Relaxed structures from a DFT study of these cases:
- S in place of one Ti atom 1.0 Å below the Si-terminated C54-TiSi2(111) surface; axes a < b < c
- S in place of one Ti atom 4.7 Å below the Si-terminated C54-TiSi2(111) surface; axes a < b < c

They can include metastable forms, forms that only their symmetry keeps from distorting, and reference structures, such as a clean host or a free molecule. Many lattices were held, and may come from another functional. Learned potentials proposed many of the starting structures, and made any amorphous part.

A slab (1 S, 36 Si and 17 Ti atoms), relaxed in rev-vdW-DF2 with the first 15 atoms held:
54
Lattice="7.6399 0 0 -3.5942 8.9087 0 0 0 24.4" pbc="T T F"
Si 1.923 2.756 5.5
Si -1.822 5.725 5.5
Si 2.073 8.695 5.5
Si 4.988 2.775 6.434
Si 1.243 5.744 6.434
Si -2.502 8.714 6.434
Ti 3.425 0.784 6.756
Ti -0.319 3.754 6.756
Ti 3.576 6.724 6.756
Ti 6.49 0.804 7.689
Ti 2.746 3.773 7.689
Ti -0.999 6.743 7.689
Si 1.183 1.783 8.011
Si 5.079 4.752 8.011
Si 1.334 7.722 8.011
Si 4.26 1.831 8.922
Si 0.519 4.797 8.922
Si 4.407 7.776 8.928
Si -1.1 2.856 9.209
Si 2.792 5.834 9.213
Si -0.945 8.802 9.209
Si 1.944 2.842 10.142
Si -1.794 5.821 10.133
Si 2.101 8.793 10.149
Ti 0.393 0.858 10.529
Ti 4.277 3.842 10.49
Ti 0.539 6.803 10.502
Ti 3.432 0.906 11.425
Ti -0.312 3.864 11.412
Ti 3.583 6.867 11.434
Si 5.79 1.82 11.718
Si 2.029 4.817 11.691
Si -1.715 7.777 11.693
Si 1.252 1.934 12.712
Si 5.126 4.918 12.676
Si 1.404 7.864 12.71
Si 3.521 2.955 12.965
Si -0.213 5.916 12.968
Si 7.31 0.014 13.119
Si -1.169 3.061 13.691
Si 2.835 5.874 13.709
Si -0.889 8.847 13.717
Ti 1.224 3.94 14.337
Ti 4.995 0.983 14.414
Ti -2.464 6.893 14.353
Ti 4.401 3.979 15.109
Ti 0.685 6.939 15.115
Si 2.68 2.062 15.388
Si 3.122 8.108 15.374
Si -0.956 5.085 15.502
Si -0.651 2.774 15.918
Si 2.861 5.811 16.073
Si -0.911 8.728 16.051
S 6.24 0.869 16.736

A slab (1 S, 36 Si and 17 Ti atoms), relaxed in rev-vdW-DF2 with the first 15 atoms held:
54
Lattice="7.6399 0 0 -3.5942 8.9087 0 0 0 24.4" pbc="T T F"
Si 1.923 2.756 5.5
Si -1.822 5.725 5.5
Si 2.073 8.695 5.5
Si 4.988 2.775 6.434
Si 1.243 5.744 6.434
Si -2.502 8.714 6.434
Ti 3.425 0.784 6.756
Ti -0.319 3.754 6.756
Ti 3.576 6.724 6.756
Ti 6.49 0.804 7.689
Ti 2.746 3.773 7.689
Ti -0.999 6.743 7.689
Si 1.183 1.783 8.011
Si 5.079 4.752 8.011
Si 1.334 7.722 8.011
Si 4.265 1.829 8.925
Si 0.52 4.793 8.921
Si 4.405 7.781 8.929
Si -1.098 2.855 9.21
Si 2.791 5.836 9.208
Si -0.947 8.806 9.21
Si 1.947 2.838 10.142
Si -1.792 5.814 10.133
Si 2.101 8.798 10.151
Ti 0.393 0.861 10.536
Ti 4.272 3.846 10.48
Ti 0.535 6.801 10.495
Ti 3.435 0.892 11.441
Ti -0.304 3.866 11.412
Ti 3.587 6.861 11.425
Si 5.788 1.831 11.729
Si 2.031 4.82 11.685
Si -1.722 7.773 11.679
Si 1.248 1.932 12.743
Si 5.125 4.903 12.667
Si 1.393 7.845 12.686
Si 3.519 2.97 12.932
Si -0.231 5.912 12.967
Si 3.721 8.895 13.133
Si -1.077 3.018 13.728
Si 2.832 5.909 13.688
Si -0.94 8.805 13.726
Ti 4.913 0.992 14.231
Ti 1.273 3.989 14.309
Ti -2.467 6.841 14.38
Ti 4.358 3.971 15.104
Ti 0.677 6.939 15.119
Si 2.648 2.055 15.327
Si -0.898 4.919 15.503
Si 3.058 8.348 15.469
Si 6.413 2.542 16.018
Si 2.971 5.997 16.034
Si -0.765 8.784 16.075
S 7.295 0.849 17.064

A slab (1 S, 36 Si and 17 Ti atoms), relaxed in rev-vdW-DF2 with the first 15 atoms held:
54
Lattice="7.6399 0 0 -3.5942 8.9087 0 0 0 24.4" pbc="T T F"
Si 1.923 2.756 5.5
Si -1.822 5.725 5.5
Si 2.073 8.695 5.5
Si 4.988 2.775 6.434
Si 1.243 5.744 6.434
Si -2.502 8.714 6.434
Ti 3.425 0.784 6.756
Ti -0.319 3.754 6.756
Ti 3.576 6.724 6.756
Ti 6.49 0.804 7.689
Ti 2.746 3.773 7.689
Ti -0.999 6.743 7.689
Si 1.183 1.783 8.011
Si 5.079 4.752 8.011
Si 1.334 7.722 8.011
Si 4.263 1.825 8.927
Si 0.52 4.798 8.921
Si 4.406 7.772 8.93
Si -1.104 2.861 9.197
Si 2.794 5.832 9.21
Si -0.95 8.804 9.216
Si 1.942 2.847 10.147
Si -1.804 5.833 10.137
Si 2.108 8.786 10.142
Ti 0.399 0.854 10.528
Ti 4.275 3.849 10.484
Ti 0.536 6.8 10.511
Ti 3.436 0.891 11.437
Ti -0.313 3.887 11.393
Ti 3.585 6.851 11.422
Si 5.787 1.829 11.677
Si 2.035 4.815 11.714
Si -1.724 7.791 11.724
Si 1.249 1.914 12.717
Si 5.119 4.897 12.691
Si 1.413 7.865 12.703
Si 3.504 2.964 12.927
Si -0.233 5.894 13.01
Si 3.742 8.872 13.116
Si -1.114 3.033 13.615
Si 2.807 5.958 13.744
Si -0.835 8.788 13.807
Ti 5.006 1.047 14.258
Ti 1.233 3.935 14.32
Ti -2.487 6.847 14.457
Ti 4.347 3.879 15.122
Ti 0.65 6.948 15.154
Si 2.632 1.953 15.33
Si 2.934 8.183 15.37
Si -0.947 4.993 15.542
Si -0.885 2.603 15.858
Si 2.693 5.595 16.066
Si -0.994 8.676 16.221
S -3.043 7.856 16.765

A slab (1 S, 36 Si and 17 Ti atoms), relaxed in rev-vdW-DF2 with the first 15 atoms held:
54
Lattice="7.6399 0 0 -3.5942 8.9087 0 0 0 24.4" pbc="T T F"
Si 1.923 2.756 5.5
Si -1.822 5.725 5.5
Si 2.073 8.695 5.5
Si 4.988 2.775 6.434
Si 1.243 5.744 6.434
Si -2.502 8.714 6.434
Ti 3.425 0.784 6.756
Ti -0.319 3.754 6.756
Ti 3.576 6.724 6.756
Ti 6.49 0.804 7.689
Ti 2.746 3.773 7.689
Ti -0.999 6.743 7.689
Si 1.183 1.783 8.011
Si 5.079 4.752 8.011
Si 1.334 7.722 8.011
Si 4.253 1.831 8.928
Si 0.509 4.795 8.934
Si 4.414 7.765 8.929
Si -1.104 2.852 9.226
Si 2.786 5.829 9.204
Si -0.948 8.791 9.216
Si 1.949 2.854 10.137
Si -1.8 5.835 10.147
Si 2.096 8.8 10.133
Ti 0.398 0.86 10.52
Ti 4.285 3.839 10.501
Ti 0.546 6.807 10.517
Ti 3.438 0.901 11.411
Ti -0.316 3.857 11.44
Ti 3.564 6.865 11.403
Si 5.791 1.833 11.727
Si 2.039 4.801 11.714
Si -1.718 7.778 11.766
Si 1.275 1.919 12.727
Si 5.159 4.859 12.703
Si 1.364 7.969 12.78
Si 3.547 2.946 12.994
Si -0.228 5.921 12.954
Si 3.724 8.891 12.976
Si 2.829 5.934 13.691
Si -0.784 8.876 13.773
Si -1.072 2.874 13.878
Ti 1.306 3.974 14.294
Ti -2.487 6.88 14.341
Ti 0.591 6.908 15.132
Ti 0.483 1.019 15.16
Ti 4.369 4.023 15.185
Si 2.734 8.214 15.314
Si -0.924 4.925 15.446
Si 2.732 2.052 15.482
Si 2.817 5.846 16.031
Si -1.152 8.524 16.095
Si 6.418 2.621 16.268
S 4.258 2.448 17.061

A slab (1 S, 36 Si and 17 Ti atoms), relaxed in rev-vdW-DF2 with the first 15 atoms held:
54
Lattice="7.6399 0 0 -3.5942 8.9087 0 0 0 24.4" pbc="T T F"
Si 1.923 2.756 5.5
Si -1.822 5.725 5.5
Si 2.073 8.695 5.5
Si 4.988 2.775 6.434
Si 1.243 5.744 6.434
Si -2.502 8.714 6.434
Ti 3.425 0.784 6.756
Ti -0.319 3.754 6.756
Ti 3.576 6.724 6.756
Ti 6.49 0.804 7.689
Ti 2.746 3.773 7.689
Ti -0.999 6.743 7.689
Si 1.183 1.783 8.011
Si 5.079 4.752 8.011
Si 1.334 7.722 8.011
Si 4.254 1.836 8.923
Si 0.508 4.797 8.934
Si 4.415 7.758 8.935
Si -1.101 2.863 9.218
Si 2.787 5.828 9.218
Si -0.951 8.794 9.202
Si 1.934 2.871 10.147
Si 2.103 8.777 10.143
Si -1.794 5.829 10.153
Ti 0.395 0.856 10.514
Ti 4.274 3.838 10.514
Ti 0.547 6.806 10.516
Ti 3.424 0.917 11.378
Ti 3.587 6.857 11.413
Ti -0.321 3.845 11.465
Si 5.765 1.828 11.637
Si 2.047 4.822 11.767
Si -1.7 7.796 11.75
Si 1.228 1.888 12.702
Si 5.148 4.868 12.718
Si 1.375 7.921 12.728
Si 3.505 2.949 13.019
Si -0.193 5.927 12.978
Si 3.706 8.873 12.992
Si 2.889 0.032 13.752
Si 6.429 2.743 13.775
Si 2.81 5.97 13.845
Ti -2.387 6.945 14.204
Ti 1.189 3.894 14.255
Ti 0.318 0.933 15.214
Ti 4.366 4.067 15.201
Ti 0.787 7.135 15.201
Si -0.884 5.25 15.427
Si 2.739 2.081 15.49
Si 3.447 7.174 15.865
Si -0.949 3.024 16.097
Si -1.133 8.64 16.056
Si 2.206 5.188 16.238
S 2.282 8.88 16.397

A slab (1 S, 36 Si and 17 Ti atoms), relaxed in rev-vdW-DF2 with the first 15 atoms held:
54
Lattice="7.6399 0 0 -3.5942 8.9087 0 0 0 24.4" pbc="T T F"
Si 1.923 2.756 5.5
Si -1.822 5.725 5.5
Si 2.073 8.695 5.5
Si 4.988 2.775 6.434
Si 1.243 5.744 6.434
Si -2.502 8.714 6.434
Ti 3.425 0.784 6.756
Ti -0.319 3.754 6.756
Ti 3.576 6.724 6.756
Ti 6.49 0.804 7.689
Ti 2.746 3.773 7.689
Ti -0.999 6.743 7.689
Si 1.183 1.783 8.011
Si 5.079 4.752 8.011
Si 1.334 7.722 8.011
Si 4.345 1.907 8.858
Si 0.506 4.814 8.944
Si -1.069 8.841 8.929
Si 4.389 7.723 8.963
Si -1.052 2.853 9.239
Si 2.79 5.807 9.236
Si 1.889 2.989 10.126
Si -1.801 5.828 10.135
Si 2.225 8.771 10.135
Ti 0.456 0.871 10.531
Ti 4.298 3.846 10.525
Ti 0.54 6.838 10.554
S 2.959 0.219 11.037
Ti -0.313 3.873 11.443
Ti 3.583 6.809 11.446
Si 5.643 1.81 11.745
Si 2.053 4.78 11.801
Si -1.737 7.475 11.978
Si 1.217 1.984 12.76
Si 5.152 4.823 12.767
Si 1.509 7.79 12.83
Si 3.572 2.798 12.983
Si 3.705 8.887 12.994
Si -0.171 5.856 13.068
Si -1.006 2.919 13.742
Si 2.897 5.893 13.802
Si 2.757 0.046 13.906
Ti -2.406 6.906 14.409
Ti 5.097 0.964 14.454
Ti 1.318 3.931 14.456
Ti 0.519 0.999 15.164
Ti 4.409 3.975 15.163
Ti 0.67 6.958 15.219
Si 3.004 8.005 15.535
Si 2.844 2.06 15.555
Si -0.923 5.084 15.573
Si -1.054 2.749 16.103
Si 2.795 5.677 16.16
Si -0.973 8.639 16.261

A slab (1 S, 36 Si and 17 Ti atoms), relaxed in rev-vdW-DF2 with the first 15 atoms held:
54
Lattice="7.6399 0 0 -3.5942 8.9087 0 0 0 24.4" pbc="T T F"
Si 1.923 2.756 5.5
Si -1.822 5.725 5.5
Si 2.073 8.695 5.5
Si 4.988 2.775 6.434
Si 1.243 5.744 6.434
Si -2.502 8.714 6.434
Ti 3.425 0.784 6.756
Ti -0.319 3.754 6.756
Ti 3.576 6.724 6.756
Ti 6.49 0.804 7.689
Ti 2.746 3.773 7.689
Ti -0.999 6.743 7.689
Si 1.183 1.783 8.011
Si 5.079 4.752 8.011
Si 1.334 7.722 8.011
Si 4.267 1.873 8.84
Si 0.53 4.801 8.924
Si 4.462 7.771 8.916
Si -1.097 2.871 9.234
Si 2.818 5.845 9.214
Si -0.882 8.821 9.343
Si 1.873 2.917 10.085
Si 2.178 8.706 10.081
Si -1.808 5.863 10.164
Ti 0.386 0.863 10.505
Ti 0.556 6.78 10.529
Ti 4.293 3.822 10.56
Ti -0.296 3.96 11.432
Ti 3.631 6.847 11.443
Si 2.054 4.834 11.719
Si -1.623 7.931 11.673
Si 6.133 1.818 11.794
S 3.98 1.591 11.86
Si 5.168 4.961 12.722
Si 1.157 1.893 12.773
Si 1.402 7.765 12.77
Si 3.396 3.273 13.111
Si -0.238 5.921 13.055
Si 3.672 8.821 13.052
Si -1.045 3.04 13.826
Si 2.816 5.973 13.794
Si -0.877 8.811 13.858
Ti 5.024 1.008 14.284
Ti 1.29 3.951 14.41
Ti -2.482 6.89 14.44
Ti 0.49 1.002 15.189
Ti 4.41 3.989 15.239
Ti 0.628 6.95 15.199
Si 2.838 2.004 15.439
Si -0.926 5.051 15.572
Si 2.917 8.078 15.572
Si 6.51 2.672 16.176
Si 2.782 5.722 16.15
Si -1.072 8.568 16.24
